Relaxed structures from a DFT study of Ta on W's site at the top of the slip by 1/2[11-1] on (112) in W (Im-3m)

They can include metastable forms and reference structures, such as a clean host or a free molecule. Learned potentials proposed many of the starting structures, and made any amorphous part.

A guest at one site (TaW101), relaxed in r2SCAN with the slip held:
102
Lattice="0 -8.9631 0 8.2331 4.4815 0 0.6495 -2.2408 22.1807" pbc="T T T"
W 0.915 -6.723 0.546
W 3.659 -6.722 0.546
W 0.915 -2.24 0.546
W 3.659 -2.241 0.546
W 6.404 -2.241 0.546
W 6.404 2.241 0.546
W 1.829 -4.482 1.838
W 4.574 -4.482 1.838
W 7.318 -4.481 1.838
W 1.83 0 1.84
W 4.574 0 1.839
W 7.318 0 1.838
W 2.744 -6.723 3.131
W 2.745 -2.24 3.132
W 5.488 -2.24 3.131
W 8.233 -2.241 3.131
W 5.488 2.24 3.131
W 8.234 2.241 3.131
W 0.914 -8.963 4.424
W 0.915 -4.482 4.422
W 3.658 -4.482 4.421
W 6.405 -4.482 4.423
W 3.659 0 4.427
W 6.404 0 4.423
W 1.829 -6.723 5.717
W 4.575 -6.721 5.718
W 1.829 -2.24 5.717
W 4.575 -2.242 5.717
W 7.317 -2.244 5.714
W 7.318 2.244 5.714
W 2.745 -4.481 6.99
W 5.477 -4.481 6.99
W 8.232 -4.482 7.008
W 2.748 0 6.997
W 5.497 0 6.994
W 8.233 0 6.993
W 0.91 -6.711 8.295
W 3.663 -6.729 8.297
W 0.91 -2.253 8.295
W 3.662 -2.234 8.297
W 6.406 -2.244 8.294
W 6.405 2.245 8.294
Ta 1.838 -8.964 9.629
W 1.828 -4.482 9.572
W 4.55 -4.481 9.582
W 7.241 -4.481 9.584
W 4.647 0.001 9.587
W 7.34 0 9.59
W 1.562 -6.671 11.118
W 4.302 -6.728 11.096
W 1.563 -2.293 11.119
W 4.299 -2.234 11.097
W 7.062 -2.236 11.097
W 7.065 2.237 11.097
W 2.473 -8.963 12.415
W 2.487 -4.482 12.393
W 5.226 -4.482 12.383
W 7.977 -4.482 12.38
W 5.221 0 12.389
W 7.957 0 12.403
W 0.647 -6.718 13.696
W 3.397 -6.721 13.694
W 6.137 -6.72 13.686
W 0.647 -2.245 13.697
W 3.397 -2.243 13.694
W 6.137 -2.244 13.686
W 1.565 -8.963 14.969
W 1.563 -4.482 14.972
W 4.309 -4.481 14.967
W 7.053 -4.481 14.966
W 4.312 0 14.971
W 7.05 0 14.971
W 2.479 -6.723 16.265
W 5.224 -6.722 16.264
W 2.479 -2.24 16.265
W 5.224 -2.241 16.264
W 7.967 -2.242 16.263
W 7.967 2.242 16.264
W 0.649 -8.963 17.557
W 3.394 -8.963 17.556
W 0.649 -4.481 17.557
W 3.394 -4.481 17.556
W 6.139 -4.482 17.555
W 6.138 0 17.557
W 1.564 -6.722 18.849
W 4.309 -6.722 18.849
W 7.053 -6.723 18.849
W 1.564 -2.241 18.849
W 4.309 -2.241 18.849
W 7.053 -2.241 18.85
W 2.479 -8.963 20.141
W 2.479 -4.482 20.141
W 5.223 -4.482 20.141
W 7.968 -4.481 20.141
W 5.223 0 20.141
W 7.968 0 20.142
W 0.65 -6.722 21.434
W 3.394 -6.722 21.434
W 6.138 -6.722 21.434
W 0.65 -2.241 21.434
W 3.394 -2.241 21.434
W 6.138 -2.241 21.434

A guest at one site (TaW101), relaxed in r2SCAN with the slip held:
102
Lattice="0 -8.9631 0 8.2331 4.4815 0 0.6495 -2.2408 22.1807" pbc="T T T"
W 0.915 -6.722 0.547
W 3.66 -6.722 0.545
W 0.915 -2.241 0.545
W 3.66 -2.241 0.545
W 6.402 -2.241 0.545
W 6.403 2.241 0.546
W 1.83 -4.482 1.838
W 4.573 -4.482 1.838
W 7.319 -4.481 1.837
W 1.83 0 1.838
W 4.573 0.001 1.838
W 7.319 0 1.837
W 2.743 -6.722 3.135
W 2.745 -2.241 3.13
W 5.49 -2.241 3.13
W 8.231 -2.241 3.128
W 5.49 2.241 3.132
W 8.234 2.241 3.131
W 0.915 -8.965 4.422
W 0.915 -4.479 4.421
W 3.661 -4.479 4.422
W 6.401 -4.481 4.421
W 3.662 -0.003 4.422
W 6.401 -0.001 4.421
W 1.835 -6.723 5.703
W 4.574 -6.722 5.719
W 1.832 -2.241 5.715
W 4.57 -2.241 5.715
W 7.317 -2.241 5.721
W 7.316 2.241 5.718
W 2.746 -4.484 7.001
W 5.489 -4.483 6.997
W 8.23 -4.493 6.991
W 2.746 0.002 7.001
W 5.49 0.001 6.997
W 8.23 0.011 6.99
Ta 0.902 -6.722 8.327
W 3.681 -6.722 8.305
W 0.917 -2.241 8.297
W 3.667 -2.241 8.293
W 6.378 -2.241 8.297
W 6.409 2.241 8.299
W 1.831 -8.994 9.607
W 1.829 -4.45 9.607
W 4.576 -4.482 9.591
W 7.315 -4.489 9.591
W 4.577 0 9.592
W 7.316 0.008 9.591
W 1.572 -6.722 11.118
W 4.312 -6.723 11.104
W 1.561 -2.241 11.112
W 4.3 -2.241 11.096
W 7.06 -2.24 11.095
W 7.047 2.241 11.105
W 2.48 -8.963 12.398
W 2.48 -4.481 12.399
W 5.224 -4.481 12.389
W 7.966 -4.481 12.389
W 5.224 -0.001 12.389
W 7.967 0 12.39
W 0.649 -6.722 13.69
W 3.396 -6.723 13.692
W 6.139 -6.722 13.691
W 0.649 -2.241 13.693
W 3.394 -2.241 13.69
W 6.137 -2.241 13.686
W 1.564 -8.963 14.969
W 1.564 -4.482 14.97
W 4.31 -4.481 14.969
W 7.052 -4.481 14.968
W 4.309 0 14.969
W 7.052 -0.001 14.968
W 2.479 -6.722 16.263
W 5.224 -6.722 16.263
W 2.479 -2.241 16.263
W 5.223 -2.241 16.261
W 7.967 -2.241 16.261
W 7.968 2.241 16.263
W 0.649 -8.963 17.555
W 3.394 -8.963 17.555
W 0.649 -4.482 17.555
W 3.394 -4.481 17.555
W 6.139 -4.481 17.555
W 6.138 0 17.555
W 1.564 -6.722 18.847
W 4.309 -6.722 18.848
W 7.053 -6.722 18.848
W 1.564 -2.241 18.847
W 4.309 -2.241 18.848
W 7.053 -2.241 18.848
W 2.479 -8.963 20.14
W 2.479 -4.481 20.14
W 5.223 -4.482 20.14
W 7.968 -4.482 20.14
W 5.223 0 20.141
W 7.968 0 20.14
W 0.649 -6.723 21.433
W 3.394 -6.722 21.433
W 6.139 -6.722 21.432
W 0.649 -2.241 21.433
W 3.394 -2.241 21.433
W 6.139 -2.241 21.432

A guest at one site (TaW101), relaxed in r2SCAN with the slip held:
102
Lattice="0 -8.9631 0 8.2331 4.4815 0 0.6495 -2.2408 22.1807" pbc="T T T"
W 0.915 -6.722 0.545
W 3.66 -6.722 0.545
W 0.915 -2.241 0.545
W 3.66 -2.241 0.545
W 6.403 -2.24 0.545
W 6.403 2.24 0.545
W 1.83 -4.481 1.838
W 4.574 -4.482 1.838
W 7.318 -4.482 1.836
W 1.828 0 1.835
W 4.573 0 1.841
W 7.319 0 1.839
W 2.744 -6.72 3.129
W 2.744 -2.243 3.129
W 5.491 -2.243 3.13
W 8.232 -2.241 3.128
W 5.491 2.243 3.13
W 8.232 2.241 3.128
W 0.911 -8.963 4.423
W 0.913 -4.482 4.426
W 3.662 -4.481 4.423
W 6.402 -4.481 4.42
W 3.663 0 4.408
W 6.405 0 4.423
W 1.825 -6.708 5.711
W 4.578 -6.72 5.72
W 1.826 -2.255 5.711
W 4.578 -2.243 5.72
W 7.319 -2.24 5.719
W 7.319 2.24 5.719
W 2.744 -4.482 7.003
W 5.493 -4.481 6.999
W 8.217 -4.482 6.998
Ta 2.745 0 7.005
W 5.505 0 7.001
W 8.228 0 7.002
W 0.91 -6.721 8.305
W 3.662 -6.708 8.312
W 3.663 -2.256 8.313
W 0.91 -2.242 8.306
W 6.405 -2.241 8.304
W 6.405 2.241 8.304
W 1.82 -8.963 9.612
W 1.822 -4.482 9.595
W 4.583 -4.482 9.589
W 7.318 -4.481 9.592
W 4.579 0 9.594
W 7.323 0 9.595
W 1.568 -6.715 11.106
W 4.306 -6.725 11.106
W 1.568 -2.249 11.106
W 4.306 -2.239 11.106
W 7.053 -2.239 11.102
W 7.052 2.24 11.102
W 2.479 -8.963 12.394
W 2.479 -4.482 12.393
W 5.222 -4.481 12.388
W 7.969 -4.482 12.386
W 5.225 0 12.39
W 7.968 0 12.391
W 0.649 -6.722 13.69
W 3.395 -6.722 13.69
W 6.138 -6.722 13.689
W 0.649 -2.241 13.689
W 3.395 -2.241 13.69
W 6.138 -2.241 13.688
W 1.564 -8.963 14.967
W 1.564 -4.482 14.969
W 4.309 -4.482 14.967
W 7.053 -4.481 14.966
W 4.309 0 14.968
W 7.053 0 14.968
W 2.479 -6.722 16.262
W 5.224 -6.722 16.262
W 2.479 -2.241 16.262
W 5.224 -2.241 16.262
W 7.968 -2.241 16.261
W 7.968 2.241 16.262
W 0.649 -8.963 17.554
W 3.394 -8.963 17.554
W 0.649 -4.481 17.554
W 3.394 -4.482 17.554
W 6.138 -4.482 17.554
W 6.139 0 17.554
W 1.564 -6.722 18.847
W 4.309 -6.722 18.847
W 7.053 -6.722 18.847
W 1.565 -2.241 18.847
W 4.309 -2.241 18.846
W 7.053 -2.241 18.847
W 2.479 -8.963 20.14
W 2.479 -4.481 20.139
W 5.223 -4.482 20.139
W 7.968 -4.482 20.139
W 5.223 0 20.139
W 7.968 0 20.139
W 0.649 -6.722 21.433
W 3.394 -6.722 21.433
W 6.138 -6.722 21.432
W 0.649 -2.241 21.432
W 3.394 -2.241 21.434
W 6.139 -2.241 21.432

A guest at one site (TaW101), relaxed in r2SCAN with the slip held:
102
Lattice="0 -8.9631 0 8.2331 4.4815 0 0.6495 -2.2408 22.1807" pbc="T T T"
Ta 0.915 -6.722 0.548
W 3.676 -6.722 0.549
W 0.915 -2.241 0.547
W 3.664 -2.241 0.545
W 6.387 -2.241 0.547
W 6.399 2.241 0.55
W 4.573 -4.481 1.845
W 7.314 -4.483 1.843
W 4.573 -0.001 1.845
W 7.315 0.001 1.844
W 1.834 -4.467 1.85
W 1.834 -0.015 1.85
W 2.747 -6.722 3.14
W 2.746 -2.241 3.136
W 5.487 -2.241 3.139
W 5.491 2.241 3.141
W 8.231 2.241 3.139
W 8.23 -2.241 3.153
W 0.915 -8.966 4.434
W 0.915 -4.479 4.434
W 3.661 -4.482 4.434
W 6.402 -4.483 4.433
W 3.661 0 4.434
W 6.402 0.002 4.433
W 1.831 -6.722 5.729
W 4.574 -6.722 5.728
W 1.829 -2.241 5.725
W 4.573 -2.241 5.725
W 7.318 -2.241 5.724
W 7.318 2.241 5.727
W 2.744 -4.482 7.006
W 5.489 -4.481 7.005
W 8.233 -4.481 7.005
W 2.744 0 7.006
W 5.489 0 7.006
W 8.233 0 7.005
W 0.914 -6.722 8.303
W 3.66 -6.722 8.304
W 0.915 -2.241 8.304
W 3.659 -2.241 8.304
W 6.403 -2.241 8.305
W 6.403 2.241 8.304
W 1.83 -8.963 9.591
W 1.829 -4.482 9.591
W 4.574 -4.482 9.592
W 7.319 -4.482 9.591
W 4.574 0 9.592
W 7.318 0 9.592
W 1.564 -6.722 11.099
W 4.308 -6.722 11.099
W 1.565 -2.241 11.098
W 4.309 -2.241 11.099
W 7.053 -2.241 11.099
W 7.053 2.241 11.099
W 2.479 -8.963 12.385
W 2.479 -4.481 12.386
W 5.223 -4.481 12.386
W 7.968 -4.482 12.386
W 5.223 0 12.386
W 7.968 0 12.386
W 0.65 -6.723 13.684
W 3.394 -6.722 13.684
W 6.138 -6.722 13.684
W 0.649 -2.241 13.684
W 3.394 -2.241 13.684
W 6.138 -2.241 13.684
W 1.565 -8.963 14.964
W 1.564 -4.482 14.963
W 4.309 -4.481 14.963
W 7.053 -4.482 14.963
W 4.309 0 14.963
W 7.053 0 14.963
W 2.48 -6.722 16.258
W 5.223 -6.722 16.257
W 2.479 -2.241 16.257
W 5.223 -2.241 16.257
W 7.968 -2.241 16.257
W 7.968 2.241 16.257
W 0.648 -8.963 17.547
W 3.394 -4.482 17.55
W 6.138 -4.482 17.548
W 3.394 -8.963 17.552
W 0.65 -4.482 17.551
W 6.139 0 17.552
W 1.564 -6.72 18.842
W 4.311 -6.72 18.843
W 7.051 -6.722 18.842
W 1.564 -2.243 18.842
W 4.311 -2.243 18.843
W 7.051 -2.241 18.841
W 2.482 -8.963 20.122
W 2.482 -4.481 20.136
W 5.221 -4.481 20.134
W 7.965 -4.482 20.136
W 5.225 0 20.137
W 7.966 0 20.14
W 0.645 -6.707 21.425
W 3.398 -6.721 21.432
W 6.139 -6.723 21.431
W 0.645 -2.256 21.425
W 3.398 -2.242 21.432
W 6.139 -2.24 21.431

A guest at one site (TaW101), relaxed in r2SCAN with the slip held:
102
Lattice="0 -8.9631 0 8.2331 4.4815 0 0.6495 -2.2408 22.1807" pbc="T T T"
W 6.4 -2.242 0.55
W 0.919 -6.737 0.557
W 3.658 -6.723 0.551
W 0.919 -2.226 0.557
W 3.659 -2.24 0.551
W 6.4 2.242 0.55
W 1.833 -4.482 1.846
W 4.576 -4.482 1.847
W 7.316 -4.482 1.846
W 1.831 0 1.842
W 4.573 0 1.845
W 7.315 0 1.859
W 2.746 -6.722 3.141
W 2.746 -2.241 3.141
W 5.487 -2.243 3.139
W 8.233 -2.243 3.14
W 5.487 2.243 3.139
W 8.233 2.244 3.14
W 0.914 -8.963 4.431
W 0.916 -4.481 4.434
W 3.659 -4.482 4.433
W 6.403 -4.482 4.432
W 3.658 0 4.43
W 6.404 0 4.43
W 1.83 -6.722 5.726
W 4.574 -6.723 5.726
W 1.83 -2.241 5.726
W 4.574 -2.241 5.726
W 7.318 -2.241 5.726
W 7.318 2.241 5.725
W 2.745 -4.482 7.005
W 5.489 -4.482 7.005
W 8.233 -4.482 7.005
W 2.745 0 7.005
W 5.488 0 7.005
W 8.232 0 7.004
W 0.915 -6.722 8.303
W 3.659 -6.722 8.304
W 0.915 -2.241 8.303
W 3.659 -2.241 8.304
W 6.404 -2.241 8.304
W 6.404 2.241 8.304
W 1.829 -8.963 9.59
W 1.829 -4.481 9.59
W 4.574 -4.481 9.59
W 7.318 -4.482 9.59
W 4.575 0 9.59
W 7.318 0 9.591
W 1.564 -6.723 11.097
W 4.308 -6.722 11.098
W 1.564 -2.241 11.098
W 4.309 -2.241 11.098
W 7.054 -2.241 11.098
W 7.053 2.241 11.098
W 2.479 -8.963 12.385
W 2.479 -4.482 12.385
W 5.223 -4.481 12.384
W 7.968 -4.481 12.385
W 5.223 0 12.384
W 7.968 0 12.385
W 0.65 -6.722 13.684
W 3.394 -6.722 13.683
W 6.138 -6.722 13.684
W 0.649 -2.241 13.684
W 3.394 -2.241 13.684
W 6.138 -2.241 13.683
W 1.565 -8.963 14.963
W 1.565 -4.482 14.963
W 4.308 -4.482 14.962
W 7.053 -4.482 14.962
W 4.308 0 14.962
W 7.053 0 14.962
W 2.479 -6.722 16.259
W 5.224 -6.722 16.258
W 2.479 -2.241 16.256
W 5.223 -2.241 16.255
W 7.966 -2.241 16.254
W 7.968 2.241 16.257
W 0.649 -8.966 17.548
W 3.396 -8.965 17.549
W 0.649 -4.479 17.548
W 3.396 -4.48 17.549
W 6.137 -4.481 17.548
W 6.137 0 17.548
W 1.567 -6.722 18.829
W 4.31 -6.722 18.843
W 7.051 -6.722 18.846
W 1.567 -2.241 18.843
W 4.307 -2.241 18.841
W 7.05 -2.241 18.842
W 2.483 -8.965 20.138
W 2.483 -4.48 20.138
W 5.224 -4.482 20.137
W 7.963 -4.496 20.132
W 5.224 0 20.137
W 7.963 0.015 20.131
Ta 0.649 -6.722 21.434
W 3.41 -6.722 21.435
W 6.133 -6.722 21.437
W 0.649 -2.241 21.434
W 3.399 -2.241 21.432
W 6.122 -2.241 21.434
